Relaxed structures from a DFT study of Cl on O's site in amorphous In-Ga oxide (In:Ga = 1:2)

They can include metastable forms and reference structures, such as a clean host or a free molecule. Learned potentials proposed many of the starting structures, and made any amorphous part.

A periodic cell (ClGa48In24O107, charge +1), relaxed in r2SCAN:
180
Lattice="13.0356 0 0 0 13.0356 0 0 0 13.0356" pbc="T T T"
O 8.939 3.455 0.014
Ga 10.937 0.509 0.129
O 1.14 6.435 0.069
O 4.085 2.694 0.184
O 4.337 10.942 0.256
O 6.493 4.692 0.43
O 6.257 8.787 0.394
O 11.479 2.22 0.517
Ga 0.038 3.179 0.6
O 8.887 8.286 0.556
O 3.864 5.58 0.74
Ga 10.028 9.829 0.732
O 3.381 8.471 0.883
In 2.897 1.063 1.025
Ga 4.853 4.077 1.132
In 10.378 6.806 1.243
In 2.406 10.399 1.217
In 5.756 12.151 1.271
O 0.543 9.326 1.382
O 7.162 2.348 1.472
Ga 7.941 4.143 1.518
O 1.557 12.481 1.74
O 10.985 12.563 1.676
Ga 0.947 5.895 1.812
O 1.006 4.015 1.895
O 10.973 8.699 1.989
In 7.467 9.177 2.022
O 9.027 10.631 2.057
O 9.132 5.429 2.228
In 4.168 7.074 2.194
O 4.42 0.3 2.312
O 12.208 6.182 2.271
O 7.604 12.94 2.449
Ga 9.395 12.356 2.649
O 6.14 10.695 2.76
In 12.813 12.785 2.821
O 4.729 3.747 2.916
Ga 12.508 9.161 2.884
O 2.303 1.778 2.993
O 5.917 6.137 3.005
O 2.302 6.358 2.986
O 12.52 1.787 3.058
Ga 7.694 1.766 3.16
O 3.033 10.646 3.224
O 9.546 1.539 3.46
Ga 0.942 2.994 3.468
O 7.552 3.798 3.46
In 2.837 12.658 3.602
O 4.821 8.354 3.711
O 12.548 10.868 3.651
O 7.789 8.186 3.79
Ga 4.648 10.111 3.784
Ga 11.099 2.53 4.088
Ga 8.816 5.182 4.105
Ga 5.89 4.632 4.193
In 3.866 2.46 4.305
O 12.956 8.098 4.325
O 12.572 3.91 4.396
In 12.104 6.142 4.351
In 7.014 11.905 4.364
Ga 6.212 7.334 4.455
O 9.303 12.126 4.504
Ga 2.694 5.604 4.642
O 9.974 6.686 4.705
O 7.153 0.946 4.818
O 2.209 3.778 4.784
O 1.011 12.762 4.771
O 10 3.93 4.871
Ga 9.116 8.416 5.019
O 7.29 5.793 5.215
O 3.549 0.635 5.296
O 4.358 5.986 5.25
O 5.256 11.036 5.258
Ga 0.383 11.087 5.274
O 5.399 3.295 5.446
Ga 9.193 0.789 5.466
O 10.488 9.572 5.473
O 11.024 1.309 5.565
O 1.206 6.138 5.588
O 7.75 10.264 5.615
O 1.643 9.849 5.728
Ga 1.084 8.011 5.879
O 5.972 8.08 6.24
Ga 9.399 10.966 6.153
Ga 1.935 0.714 6.309
In 0.433 4.204 6.32
O 11.802 5.638 6.364
O 0.599 1.967 6.49
O 8.573 2.21 6.581
Ga 6.101 9.941 6.608
In 6.493 2.071 6.656
Ga 9.779 3.545 6.712
Ga 10.205 6.369 6.699
O 2.917 8.011 6.722
O 8.81 7.702 6.787
O 12.328 11.231 6.751
Ga 4.497 7.06 6.947
O 9.177 12.592 6.972
Ga 11.986 1.429 7.107
Ga 7.419 6.234 7.149
Ga 11.505 9.618 7.237
Ga 2.779 9.858 7.234
O 8.979 5.095 7.327
O 12.803 8.292 7.256
O 2.092 12.093 7.271
O 6.143 0.218 7.546
O 5.687 5.684 7.55
O 3.119 1.527 7.651
O 11.317 3.109 7.694
O 4.497 10.525 7.681
In 4.133 12.717 7.82
O 9.809 9.999 7.94
O 7.088 10.155 8.241
O 0.982 4.259 8.259
Ga 8.427 8.832 8.515
O 12.067 0.419 8.626
O 6.384 3.118 8.569
In 0.376 11.7 8.555
In 7.935 12.656 8.592
O 3.385 4.365 8.727
O 4.707 7.847 8.822
Ga 5.193 4.496 8.875
Cl 11.018 6.714 8.945
O 7.579 7.134 8.888
O 1.998 9.663 8.918
Ga 2.624 2.644 8.961
In 0.325 8.323 9.333
O 12.146 10.089 9.256
O 8.735 1.477 9.351
In 12.421 3.666 9.507
O 1.995 7.104 9.51
Ga 1.879 5.302 9.595
In 5.555 10.583 9.707
Ga 7.725 2.896 9.847
Ga 3.277 8.395 9.885
O 4.267 12.342 9.902
O 1.087 2.411 10.038
Ga 6.035 7.255 10.043
In 10.595 0.841 10.096
O 9.512 12.048 10.209
O 1.457 12.269 10.158
O 9.112 8.702 10.344
O 6.848 12.21 10.313
O 3.799 2.296 10.447
O 0.078 5.422 10.369
O 5.595 5.418 10.443
In 10.49 10.247 10.535
O 8.313 4.522 10.555
In 9.244 6.518 10.62
O 10.932 2.867 10.703
O 6.303 8.976 10.817
O 3.845 9.952 10.887
In 5.119 0.785 11.168
Ga 2.816 11.51 11.199
In 0.9 0.776 11.322
O 2.59 4.847 11.329
O 6.731 2.358 11.362
O 12.906 8.11 11.4
O 3.955 7.539 11.505
O 11.943 0.174 11.661
Ga 6.898 5.024 11.712
O 7.465 6.827 11.659
Ga 8.132 12.153 11.677
Ga 2.936 3.145 11.835
Ga 12.618 6.245 11.934
O 3.069 0.152 12.144
Ga 7.669 8.745 12.109
O 10.695 6.464 12.199
O 1.537 10.576 12.306
Ga 10.631 3.52 12.41
Ga 2.904 6.352 12.418
O 8.528 10.504 12.357
O 9.171 0.579 12.481
O 11.333 10.2 12.489
Ga 4.586 9.126 12.606
Ga 0.059 9.505 12.62
O 6.589 0.095 12.682
O 1.424 2.246 12.795
O 12.164 4.516 12.776
Ga 7.724 1.782 12.856

A periodic cell (ClGa48In24O107, charge +1), relaxed in HSE06:
180
Lattice="13.0356 0 0 0 13.0356 0 0 0 13.0356" pbc="T T T"
O 8.948 3.415 0.009
Ga 10.946 0.493 0.13
O 1.13 6.415 0.081
O 4.066 2.712 0.199
O 4.295 10.958 0.265
O 6.501 4.671 0.412
O 6.248 8.845 0.375
O 11.497 2.2 0.516
Ga 0.037 3.184 0.574
O 8.87 8.286 0.577
O 3.88 5.602 0.746
Ga 10.03 9.809 0.72
In 2.886 1.071 1.021
O 3.386 8.509 0.958
Ga 4.853 4.09 1.13
In 2.385 10.415 1.248
In 10.372 6.808 1.255
In 5.729 12.148 1.267
O 0.531 9.339 1.388
O 7.182 2.328 1.47
Ga 7.952 4.121 1.499
O 10.987 12.576 1.692
Ga 0.925 5.883 1.821
O 1.545 12.499 1.752
O 0.972 4.007 1.894
O 10.969 8.699 1.992
In 7.463 9.196 2.015
O 9.017 10.646 2.007
O 9.134 5.416 2.211
In 4.136 7.073 2.225
O 4.402 0.3 2.288
O 12.198 6.189 2.287
O 7.601 12.934 2.46
Ga 9.39 12.347 2.648
O 6.134 10.704 2.749
In 12.811 12.785 2.834
O 4.743 3.741 2.909
Ga 12.501 9.169 2.891
O 2.302 1.799 2.979
O 5.891 6.142 3.013
O 2.287 6.335 2.988
O 12.511 1.772 3.099
Ga 7.696 1.754 3.163
O 3.039 10.684 3.237
O 7.556 3.796 3.441
O 9.538 1.537 3.487
Ga 0.924 2.991 3.468
In 2.833 12.69 3.598
O 4.827 8.365 3.707
O 12.568 10.873 3.661
O 7.791 8.198 3.775
Ga 4.646 10.12 3.778
Ga 11.092 2.522 4.109
Ga 8.82 5.168 4.089
Ga 5.902 4.627 4.176
In 3.85 2.492 4.302
O 12.956 8.101 4.327
O 12.568 3.913 4.407
In 12.107 6.152 4.355
Ga 6.22 7.343 4.442
In 7.012 11.907 4.36
O 9.297 12.121 4.5
Ga 2.675 5.604 4.652
O 9.972 6.674 4.687
O 7.151 0.939 4.821
O 2.195 3.782 4.779
O 1.022 12.767 4.777
O 9.992 3.922 4.877
Ga 9.128 8.403 5.001
O 7.291 5.794 5.197
O 5.266 11.035 5.25
O 3.533 0.675 5.277
O 4.333 5.985 5.256
Ga 0.403 11.096 5.283
O 5.408 3.293 5.429
Ga 9.177 0.785 5.465
O 10.48 9.574 5.456
O 11.003 1.32 5.595
O 1.192 6.145 5.591
O 7.739 10.265 5.596
O 1.643 9.85 5.755
Ga 1.072 8.016 5.89
Ga 9.378 10.955 6.148
O 5.964 8.077 6.223
Ga 1.943 0.723 6.316
In 0.422 4.214 6.322
O 11.798 5.65 6.351
O 0.604 1.973 6.501
O 8.555 2.203 6.589
Ga 6.102 9.936 6.595
In 6.482 2.083 6.657
Ga 9.771 3.526 6.714
Ga 10.195 6.352 6.684
O 2.909 8.007 6.722
O 8.823 7.693 6.767
O 12.347 11.229 6.756
Ga 4.49 7.06 6.923
O 9.131 12.583 6.96
Ga 11.994 1.44 7.114
Ga 7.419 6.223 7.128
Ga 11.506 9.63 7.224
O 8.971 5.084 7.304
O 12.794 8.299 7.268
Ga 2.788 9.839 7.25
O 2.088 12.117 7.29
O 6.124 0.258 7.579
O 5.684 5.699 7.551
O 3.135 1.521 7.661
O 11.313 3.112 7.701
O 4.493 10.539 7.677
O 9.809 10.006 7.901
In 4.126 12.715 7.859
O 7.075 10.113 8.222
O 0.968 4.287 8.254
Ga 8.445 8.828 8.489
O 12.069 0.419 8.622
O 6.389 3.145 8.578
In 0.377 11.708 8.562
In 7.932 12.713 8.593
O 3.388 4.356 8.749
O 4.683 7.846 8.818
Ga 5.196 4.518 8.88
Cl 11.033 6.645 8.941
O 7.598 7.125 8.853
O 2.009 9.651 8.931
Ga 2.652 2.633 8.974
In 0.329 8.34 9.333
O 12.146 10.098 9.258
O 8.749 1.494 9.369
In 12.432 3.663 9.502
O 1.983 7.103 9.51
Ga 1.872 5.304 9.595
In 5.575 10.569 9.701
Ga 7.718 2.903 9.865
Ga 3.272 8.389 9.906
O 4.294 12.338 9.922
O 1.095 2.399 10.011
Ga 6.062 7.274 9.96
In 10.611 0.836 10.093
O 9.539 12.055 10.207
O 1.459 12.247 10.176
O 9.172 8.683 10.275
O 6.881 12.173 10.291
O 0.087 5.391 10.398
O 5.612 5.47 10.435
O 3.806 2.283 10.464
In 10.492 10.248 10.539
O 8.306 4.528 10.575
In 9.288 6.532 10.631
O 10.96 2.849 10.701
O 6.34 8.947 10.77
O 3.877 9.959 10.89
In 5.123 0.775 11.178
Ga 2.829 11.504 11.228
In 0.909 0.777 11.303
O 2.6 4.839 11.328
O 6.738 2.293 11.355
O 12.935 8.11 11.397
O 3.879 7.576 11.552
O 11.957 0.185 11.662
Ga 6.909 5.083 11.714
O 7.534 6.842 11.674
Ga 8.149 12.131 11.662
Ga 2.938 3.139 11.837
Ga 12.617 6.247 11.938
O 3.065 0.163 12.146
Ga 7.649 8.739 12.116
O 10.718 6.51 12.22
O 8.558 10.467 12.3
O 1.553 10.564 12.325
Ga 10.635 3.48 12.408
Ga 2.886 6.328 12.426
O 9.173 0.544 12.498
O 11.339 10.183 12.484
Ga 4.541 9.139 12.643
Ga 0.069 9.502 12.62
O 6.587 0.049 12.676
O 1.419 2.252 12.772
O 12.133 4.515 12.782
Ga 7.729 1.748 12.857

A periodic cell (Ga48In24O108), relaxed in r2SCAN:
180
Lattice="13.0356 0 0 0 13.0356 0 0 0 13.0356" pbc="T T T"
Ga 10.937 0.48 0.112
O 3.952 2.753 0.129
O 1.132 6.449 0.117
O 4.278 10.982 0.235
O 6.453 4.664 0.33
O 6.195 8.835 0.432
O 11.418 2.205 0.507
Ga 13.025 3.158 0.649
O 3.87 5.647 0.744
O 8.814 8.296 0.667
Ga 10.003 9.811 0.724
In 2.853 1.098 0.989
Ga 4.794 4.093 1.05
O 3.358 8.54 0.979
In 2.365 10.442 1.254
In 5.724 12.176 1.256
O 7.172 2.323 1.42
Ga 7.902 4.101 1.408
In 10.356 6.827 1.368
O 0.507 9.365 1.404
O 10.967 12.589 1.697
O 1.53 12.511 1.751
O 0.993 4.031 1.908
Ga 0.935 5.906 1.856
O 8.929 10.72 1.903
O 10.937 8.759 2.028
O 9.093 5.342 2.091
In 7.415 9.234 2.11
In 4.158 7.096 2.227
O 4.377 0.322 2.27
O 12.217 6.204 2.318
O 7.561 12.975 2.461
Ga 9.331 12.381 2.619
O 4.743 3.771 2.849
O 6.068 10.762 2.788
In 12.788 12.812 2.831
Ga 12.487 9.175 2.921
O 2.309 1.808 3.002
O 12.522 1.838 3.005
O 5.949 6.195 3.009
O 2.295 6.379 3.02
Ga 7.631 1.798 3.164
O 2.952 10.666 3.265
O 7.524 3.811 3.413
O 9.503 1.531 3.519
Ga 0.97 3.028 3.485
In 2.814 12.699 3.59
O 4.888 8.405 3.672
O 12.544 10.893 3.67
Ga 4.577 10.138 3.801
O 7.812 8.341 3.926
Ga 8.823 5.176 3.986
Ga 11.12 2.549 4.06
Ga 5.896 4.666 4.137
O 10.007 6.672 4.203
In 3.922 2.473 4.267
In 12.043 6.112 4.416
O 12.901 8.093 4.368
In 6.829 12.059 4.402
O 12.602 3.909 4.451
Ga 6.258 7.391 4.472
O 9.275 12.138 4.467
O 6.707 1.083 4.646
Ga 2.675 5.633 4.677
O 2.239 3.8 4.801
O 10.014 3.944 4.772
O 0.992 12.798 4.789
Ga 9.343 8.2 4.962
O 7.332 5.827 5.18
O 4.337 6.064 5.231
O 3.545 0.664 5.27
Ga 0.368 11.122 5.294
O 5.079 11.074 5.289
Ga 9.384 0.735 5.444
O 10.469 9.581 5.402
O 11.162 1.313 5.537
O 5.355 3.423 5.455
O 1.161 6.134 5.63
O 7.574 10.546 5.664
O 1.56 9.835 5.785
Ga 1.006 8.007 5.927
Ga 9.327 10.94 6.069
O 5.966 8.118 6.24
Ga 1.965 0.718 6.32
O 8.538 2.147 6.354
In 0.482 4.204 6.366
O 11.677 5.585 6.415
O 0.67 2.006 6.558
In 6.455 2.086 6.579
Ga 9.709 3.52 6.579
Ga 6.046 9.982 6.612
O 2.885 8.018 6.704
O 9.045 7.566 6.769
O 12.333 11.226 6.783
Ga 4.485 7.087 6.928
O 9.301 12.59 6.947
Ga 12.045 1.484 7.149
Ga 7.431 6.154 7.096
Ga 11.466 9.639 7.245
Ga 2.749 9.843 7.249
Ga 10.3 6.26 7.34
O 12.655 8.196 7.304
O 2.108 12.091 7.27
O 8.889 4.963 7.352
O 6.197 0.196 7.465
O 5.664 5.707 7.541
O 3.232 1.49 7.625
O 11.177 3.084 7.652
O 4.472 10.492 7.713
O 9.744 10.049 7.815
In 4.192 12.659 7.768
O 7.072 10.11 8.25
O 0.727 4.305 8.365
Ga 8.462 8.819 8.434
O 6.397 3.152 8.492
In 7.99 12.645 8.526
O 3.33 4.373 8.638
In 0.412 11.629 8.589
O 12.17 0.454 8.652
O 7.569 7.155 8.753
O 4.656 7.886 8.805
Ga 5.162 4.5 8.86
O 1.912 9.647 8.914
Ga 2.906 2.577 8.986
O 10.767 6.115 9.1
O 8.774 1.514 9.221
O 12.102 10.047 9.243
In 11.891 4.291 9.323
O 1.992 7.064 9.42
In 0.249 8.213 9.363
Ga 1.791 5.247 9.617
In 5.574 10.55 9.725
Ga 7.734 2.901 9.783
Ga 6.062 7.28 9.881
Ga 3.218 8.387 9.896
O 4.299 12.338 9.863
In 10.617 0.907 10.023
O 9.361 8.586 10.085
O 9.541 12.082 10.158
O 1.473 12.302 10.174
O 1.575 2.509 10.278
O 6.883 12.196 10.251
O 4.189 2.463 10.374
O 5.611 5.497 10.394
O 0.034 5.625 10.418
O 8.303 4.52 10.497
In 9.412 6.518 10.602
In 10.464 10.256 10.564
O 10.994 2.936 10.65
O 6.345 8.902 10.795
O 3.841 9.971 10.876
In 5.208 0.762 11.109
Ga 2.856 11.572 11.233
In 0.828 0.835 11.26
O 6.833 2.237 11.295
O 2.593 4.848 11.305
O 12.938 8.177 11.443
O 3.821 7.598 11.55
O 11.907 0.193 11.611
Ga 6.937 5.084 11.645
Ga 8.15 12.101 11.628
Ga 2.887 3.063 11.657
O 7.636 6.822 11.658
Ga 12.6 6.313 12.041
O 3.173 0.242 12.088
Ga 7.59 8.658 12.206
O 8.585 10.376 12.154
O 10.733 6.592 12.308
O 1.535 10.656 12.335
Ga 10.639 3.502 12.38
Ga 2.86 6.314 12.409
O 9.181 0.496 12.481
O 11.322 10.253 12.516
Ga 4.495 9.145 12.642
Ga 0.056 9.58 12.635
O 6.63 0.007 12.655
Ga 7.773 1.731 12.819
O 12.14 4.519 12.807
O 1.296 2.131 12.877
O 8.926 3.404 12.96

A periodic cell (Ga48In24O108), relaxed in HSE06:
180
Lattice="13.0356 0 0 0 13.0356 0 0 0 13.0356" pbc="T T T"
Ga 10.944 0.472 0.116
O 3.939 2.762 0.135
O 1.128 6.433 0.122
O 4.254 10.985 0.243
O 6.462 4.645 0.316
O 6.199 8.869 0.414
O 11.437 2.192 0.509
Ga 13.028 3.168 0.621
O 3.882 5.657 0.746
O 8.811 8.296 0.675
Ga 10.011 9.793 0.709
In 2.849 1.107 0.989
Ga 4.796 4.098 1.044
O 3.369 8.56 1.02
In 5.705 12.167 1.248
In 2.355 10.451 1.266
O 7.186 2.303 1.421
Ga 7.912 4.084 1.395
In 10.356 6.825 1.367
O 0.504 9.376 1.402
O 10.975 12.596 1.707
O 1.525 12.526 1.757
O 0.955 4.026 1.911
Ga 0.915 5.896 1.859
O 8.943 10.713 1.881
O 10.95 8.752 2.012
O 9.091 5.342 2.077
In 7.429 9.239 2.094
O 4.368 0.319 2.248
In 4.129 7.091 2.245
O 12.208 6.213 2.33
O 7.569 12.956 2.459
Ga 9.341 12.361 2.619
O 4.753 3.756 2.838
O 6.074 10.753 2.764
In 12.793 12.81 2.838
Ga 12.487 9.182 2.92
O 2.3 1.828 2.987
O 5.915 6.189 3.019
O 2.279 6.361 3.016
O 12.51 1.818 3.053
Ga 7.647 1.777 3.158
O 2.969 10.702 3.259
O 7.534 3.806 3.393
O 9.503 1.534 3.529
Ga 0.938 3.024 3.486
In 2.818 12.726 3.584
O 4.873 8.403 3.672
O 12.565 10.895 3.673
Ga 4.583 10.139 3.782
O 7.807 8.335 3.905
Ga 8.828 5.175 3.974
Ga 11.105 2.541 4.082
Ga 5.915 4.644 4.11
O 9.999 6.676 4.196
In 3.875 2.522 4.268
In 12.031 6.132 4.417
O 12.903 8.101 4.367
In 6.852 12.028 4.381
O 12.582 3.92 4.458
Ga 6.254 7.392 4.457
O 9.286 12.135 4.464
O 6.833 1.037 4.692
Ga 2.643 5.639 4.684
O 2.209 3.81 4.792
O 9.998 3.942 4.778
O 1.008 12.798 4.787
Ga 9.332 8.2 4.958
O 7.33 5.827 5.164
O 4.298 6.053 5.246
O 3.528 0.71 5.25
Ga 0.388 11.13 5.296
O 5.106 11.068 5.264
Ga 9.325 0.747 5.438
O 5.378 3.393 5.419
O 10.457 9.58 5.401
O 11.111 1.326 5.566
O 1.137 6.142 5.632
O 7.58 10.523 5.644
O 1.567 9.841 5.806
Ga 0.996 8.015 5.935
Ga 9.319 10.944 6.066
O 5.947 8.115 6.218
Ga 1.966 0.735 6.32
O 8.529 2.16 6.398
In 0.44 4.221 6.369
O 11.667 5.619 6.407
O 0.658 2.013 6.547
In 6.453 2.087 6.585
Ga 9.704 3.523 6.584
Ga 6.046 9.976 6.595
O 2.867 8.009 6.713
O 9.056 7.569 6.765
O 12.343 11.234 6.775
Ga 4.472 7.082 6.903
O 9.23 12.592 6.932
Ga 12.035 1.502 7.143
Ga 7.428 6.149 7.079
Ga 11.467 9.656 7.229
O 8.882 4.971 7.338
O 12.664 8.226 7.319
Ga 2.76 9.824 7.262
O 2.094 12.125 7.285
Ga 10.29 6.253 7.353
O 6.165 0.238 7.516
O 5.661 5.72 7.539
O 3.229 1.49 7.636
O 11.189 3.112 7.643
O 4.468 10.514 7.696
O 9.751 10.059 7.802
In 4.173 12.667 7.816
O 7.054 10.065 8.228
O 0.725 4.316 8.357
Ga 8.473 8.815 8.41
O 6.398 3.169 8.503
In 7.98 12.703 8.537
O 12.15 0.466 8.639
In 0.396 11.678 8.58
O 3.341 4.37 8.664
O 7.577 7.153 8.725
O 4.636 7.885 8.794
Ga 5.17 4.519 8.863
O 1.951 9.644 8.933
Ga 2.921 2.579 8.997
O 10.752 6.068 9.109
O 12.117 10.087 9.244
O 8.785 1.524 9.253
In 11.899 4.274 9.333
O 1.971 7.069 9.45
In 0.283 8.284 9.36
Ga 1.78 5.25 9.622
In 5.592 10.534 9.715
Ga 7.724 2.904 9.803
Ga 6.068 7.293 9.819
Ga 3.224 8.377 9.913
O 4.318 12.327 9.889
In 10.629 0.902 10.035
O 9.408 8.574 10.036
O 9.562 12.087 10.169
O 6.909 12.155 10.236
O 1.468 12.282 10.185
O 1.585 2.489 10.277
O 4.187 2.44 10.392
O 5.629 5.532 10.386
O 0.039 5.563 10.449
O 8.296 4.515 10.522
In 10.468 10.255 10.549
In 9.445 6.531 10.618
O 11.001 2.923 10.653
O 6.37 8.877 10.763
O 3.873 9.969 10.882
In 5.203 0.752 11.125
Ga 2.862 11.556 11.245
In 0.856 0.822 11.271
O 6.84 2.184 11.293
O 2.601 4.842 11.304
O 12.958 8.175 11.428
O 11.926 0.213 11.619
Ga 6.944 5.127 11.647
O 3.784 7.615 11.58
Ga 8.162 12.082 11.621
Ga 2.885 3.058 11.656
O 7.695 6.827 11.682
Ga 12.606 6.314 12.034
O 3.158 0.237 12.095
O 8.597 10.353 12.129
Ga 7.586 8.657 12.199
O 10.755 6.623 12.317
O 1.546 10.641 12.342
Ga 10.641 3.473 12.382
Ga 2.855 6.298 12.414
O 9.181 0.467 12.501
O 11.325 10.232 12.496
Ga 0.061 9.572 12.63
O 6.623 13.007 12.649
Ga 4.478 9.151 12.665
Ga 7.776 1.705 12.822
O 12.11 4.521 12.817
O 1.303 2.14 12.867
O 8.936 3.367 12.966

A periodic cell (ClGa48In24O107, charge -1), relaxed in r2SCAN:
180
Lattice="13.0356 0 0 0 13.0356 0 0 0 13.0356" pbc="T T T"
Ga 10.946 0.362 0.117
O 3.878 2.73 0.137
O 1.197 6.425 0.14
O 6.486 4.568 0.27
O 6.292 8.513 0.357
O 4.48 10.774 0.365
O 11.533 2.075 0.507
Ga 0.098 3.074 0.59
O 3.938 5.604 0.688
O 8.923 8.252 0.684
O 3.383 8.42 0.898
Ga 10.026 9.79 0.86
In 2.84 1.025 0.961
Ga 4.814 4.032 1.008
In 2.5 10.376 1.212
Ga 8.002 4.07 1.3
In 5.745 12.167 1.291
O 7.382 2.303 1.415
O 0.597 9.395 1.443
In 10.415 6.825 1.51
O 10.963 12.55 1.743
O 1.551 12.471 1.775
O 1.038 3.938 1.892
Ga 1.004 5.818 1.852
In 7.409 9.206 1.971
O 9.15 5.252 2.081
O 11.04 8.746 2.118
In 4.201 7.043 2.192
O 9.05 10.563 2.219
O 4.39 0.308 2.304
O 12.302 6.107 2.332
O 7.655 12.956 2.499
Ga 9.383 12.292 2.721
O 4.811 3.689 2.8
O 6.143 10.735 2.793
In 12.811 12.815 2.838
O 2.294 1.761 2.983
O 5.945 6.128 3.001
O 2.363 6.28 3.007
Ga 12.585 9.221 2.956
O 12.51 1.812 3.114
Ga 7.729 1.788 3.198
O 3.016 10.627 3.236
O 7.571 3.759 3.434
Ga 0.967 2.986 3.51
O 4.902 8.364 3.645
In 2.816 12.645 3.602
O 9.558 1.549 3.657
O 12.558 10.923 3.724
O 7.813 8.301 3.803
Ga 4.644 10.108 3.777
Ga 8.851 5.138 3.979
Ga 5.956 4.591 4.099
O 10.074 6.678 4.056
In 3.94 2.413 4.195
Ga 11.137 2.552 4.195
In 12.127 6.125 4.402
Ga 6.296 7.361 4.417
O 13.002 8.091 4.353
In 6.892 12.026 4.408
O 12.618 3.903 4.504
O 9.309 12.153 4.577
O 6.752 1.056 4.653
Ga 2.701 5.574 4.69
O 2.257 3.744 4.797
Ga 9.371 8.251 4.782
O 0.996 12.836 4.82
O 10.02 3.98 4.9
O 7.338 5.78 5.145
O 3.546 0.64 5.267
O 4.332 6.059 5.268
O 5.121 11.059 5.265
O 5.333 3.397 5.417
O 10.497 9.575 5.427
Ga 0.357 11.175 5.361
Ga 9.396 0.734 5.573
O 1.195 6.118 5.632
O 11.165 1.33 5.691
O 7.603 10.498 5.684
O 1.6 9.905 5.755
Ga 1.075 8.035 5.906
Ga 9.339 10.903 6.136
O 5.993 8.12 6.2
Ga 1.958 0.759 6.323
In 0.476 4.225 6.424
O 11.733 5.69 6.413
In 6.409 2.053 6.55
O 8.509 2.158 6.452
O 8.962 7.52 6.473
Ga 6.056 9.984 6.613
O 0.669 2.036 6.679
Ga 9.655 3.547 6.7
O 2.894 8.059 6.661
Ga 4.486 7.12 6.879
O 12.324 11.245 6.853
Ga 7.459 6.342 7.03
Ga 10.243 6.356 7.067
O 9.284 12.545 7.051
Ga 2.751 9.868 7.235
Ga 12.042 1.539 7.3
O 12.798 8.293 7.282
Ga 11.49 9.62 7.279
O 2.085 12.139 7.291
O 6.177 0.169 7.449
O 8.93 5.073 7.451
O 3.272 1.53 7.58
O 5.721 5.799 7.561
O 11.144 3.136 7.749
O 4.47 10.505 7.677
In 4.175 12.67 7.735
O 9.738 9.944 7.862
O 7.045 10.29 8.303
O 0.593 4.406 8.42
O 6.229 3.08 8.459
O 3.316 4.385 8.619
In 7.87 12.515 8.563
O 7.553 7.38 8.66
O 4.634 7.993 8.735
In 0.472 11.604 8.652
O 12.167 0.465 8.79
Ga 5.15 4.558 8.799
Ga 8.399 9.026 8.772
O 1.913 9.707 8.911
Ga 2.948 2.571 8.977
Cl 10.725 7.297 9.063
O 8.664 1.415 9.255
O 2.052 7.076 9.345
O 12.129 10.06 9.291
In 0.283 8.181 9.389
In 11.808 4.269 9.535
Ga 1.767 5.267 9.608
Ga 7.527 2.746 9.761
Ga 6.033 7.329 9.754
In 5.479 10.548 9.765
O 4.215 12.339 9.81
Ga 3.215 8.418 9.899
In 10.441 0.715 10.084
O 1.527 2.593 10.161
O 9.395 11.925 10.193
O 1.417 12.482 10.235
O 5.537 5.602 10.343
O 4.111 2.38 10.426
O 8.009 4.378 10.376
O 0.002 5.848 10.364
O 6.777 12.171 10.363
O 9.012 8.987 10.522
O 11.475 2.473 10.745
In 10.598 10.292 10.68
O 6.291 8.848 10.826
In 0.349 1.077 10.92
O 3.786 9.992 10.914
In 9.666 5.714 10.95
In 5.184 0.677 11.155
Ga 2.78 11.647 11.206
O 6.744 2.135 11.325
O 2.533 4.825 11.302
O 3.84 7.566 11.489
O 0.001 8.256 11.49
Ga 2.793 3.008 11.65
Ga 6.841 5.151 11.592
O 7.906 6.673 11.637
O 11.802 12.901 11.613
Ga 8.07 12.03 11.733
Ga 12.684 6.37 12.089
Ga 7.805 8.576 12.076
O 3.474 0.033 12.252
Ga 10.8 3.341 12.317
O 9.228 0.51 12.382
Ga 2.904 6.298 12.389
O 1.564 10.709 12.364
O 10.903 6.648 12.512
Ga 4.633 9.021 12.616
O 11.329 10.242 12.639
O 8.39 10.48 12.617
O 1.313 2.008 12.713
O 12.295 4.4 12.672
Ga 0.097 9.631 12.7
O 6.689 0.015 12.753
Ga 7.801 1.684 12.781
O 9.041 3.401 12.803
